Relaxed surfaces of Cs2LiPO4 (Cmc21)

Miller indices refer to the conventional cell with roughly a = 5.8 Å, b = 12.0 Å, c = 8.0 Å. A slab's termination, or an adsorbate's site, needn't be the most stable one. Unless it was free, the lattice is the bulk crystal's, which may come from another functional.

A (010) slab (8 Cs, 4 Li, 16 O and 4 P atoms), relaxed in r2SCAN:
32
Lattice="5.8304 0 0 0 8.042 0 0 0 26.6714" pbc="T T F"
Cs 0 6.593 8.25
Cs 2.915 3.447 8.568
O 2.915 6.687 9.013
O 0 3.718 9.33
O 1.648 0.812 9.464
O 4.183 0.812 9.464
Li 0 1.762 9.776
P 2.915 8.03 9.791
Li 2.915 5.74 10.809
P 0 4.045 10.852
O 1.271 4.844 11.226
O 4.559 4.844 11.226
O 2.915 7.648 11.302
O 0 2.677 11.587
Cs 0 7.633 12.11
Cs 2.915 2.426 12.439
Cs 2.915 6.447 14.232
Cs 0 3.612 14.561
O 0 6.698 15.085
O 1.271 0.823 15.446
O 4.559 0.823 15.446
O 2.915 3.627 15.37
P 0 0.024 15.819
Li 2.915 1.719 15.862
P 2.915 4.009 16.881
Li 0 5.783 16.896
O 1.648 4.833 17.207
O 4.183 4.833 17.207
O 0 7.739 17.341
O 2.915 2.666 17.658
Cs 2.915 7.468 18.103
Cs 0 2.572 18.422

A (111) slab (12 Cs, 6 Li, 24 O and 6 P atoms), relaxed in r2SCAN with the first 16 atoms held:
48
Lattice="6.7137 0 0 2.5316 9.6051 0 0 0 29.0805" pbc="T T F"
Cs 6.26 6.401 12.587
O 6.636 3.3 12.96
Cs 3.051 4.528 13.381
O 2.83 7.669 13.623
Cs 2.104 0.591 14.13
P 6.408 3.267 14.49
O 7.305 8.467 14.538
O 5.534 2.049 14.875
P 8.67 7.806 14.892
O 5.73 4.582 14.959
O 1.059 3.208 15.238
O 1.728 6.419 15.538
Li 5.193 0.373 15.767
O 2.634 8.765 15.909
Li 7.353 4.94 16.127
Cs 5.313 7.298 16.493
Cs 8.816 9.276 8.294
O 2.523 6.296 8.596
Cs 5.514 7.358 9.057
O 2.804 0.722 9.208
Cs 3.989 3.486 9.212
O 0.58 1.658 10.066
P 2.226 6.209 10.102
P 1.939 1.009 10.458
O 1.354 4.99 10.471
O 8.245 7.524 10.579
O 3.583 6.126 10.881
Li 0.944 3.254 11.247
O 4.227 9.28 11.212
O 2.634 2.039 11.394
Li 3.141 7.836 11.778
Cs 5.288 0.661 12.084
Cs 3.792 3.581 16.956
O 3.989 0.52 17.273
Cs 0.646 1.561 17.798
O 6.841 4.805 17.999
Cs 2.2 7.336 18.571
P 3.846 0.408 18.811
O 5.451 8.83 19.147
O 4.733 5.619 19.201
O 3.287 1.751 19.379
P 6.129 4.94 19.366
O 5.238 0.259 19.476
O 5.997 3.546 20.015
Li 5.61 7.237 20.002
Li 5.065 2.011 20.138
O 6.939 5.898 20.279
Cs 2.464 4.079 20.866

A (001) slab (8 Cs, 4 Li, 16 O and 4 P atoms), relaxed in r2SCAN with the first 14 atoms held:
32
Lattice="5.8304 0 0 2.9152 6.0477 0 0 0 31.7514" pbc="T T F"
O 4.184 3.935 13.127
O 7.476 3.935 13.127
P 2.915 3.577 13.935
O 2.915 2.062 14.295
Cs 5.83 1.256 14.385
O 2.915 4.33 15.294
Cs 5.83 5.146 15.519
Li 2.915 2.528 16.232
O 1.269 2.112 17.148
O 4.561 2.112 17.148
P 5.83 2.471 17.956
O 5.83 3.986 18.316
Cs 2.915 4.792 18.406
O 5.83 1.718 19.315
Li 2.915 1.729 8.559
O 1.274 1.91 9.196
O 4.556 1.91 9.196
P 5.83 2.324 9.967
Cs 2.915 4.682 10.186
O 5.83 3.844 10.261
O 5.83 1.617 11.355
Cs 2.915 0.685 11.641
Li 5.83 3.452 12.203
Cs 2.915 0.953 19.52
Li 5.83 3.541 20.253
O 4.19 3.87 21.202
O 7.471 3.87 21.202
P 2.915 3.542 22.047
Cs 5.83 1.21 22.233
O 2.915 2.03 22.396
O 2.915 4.42 23.312
Cs 5.83 5.13 23.51
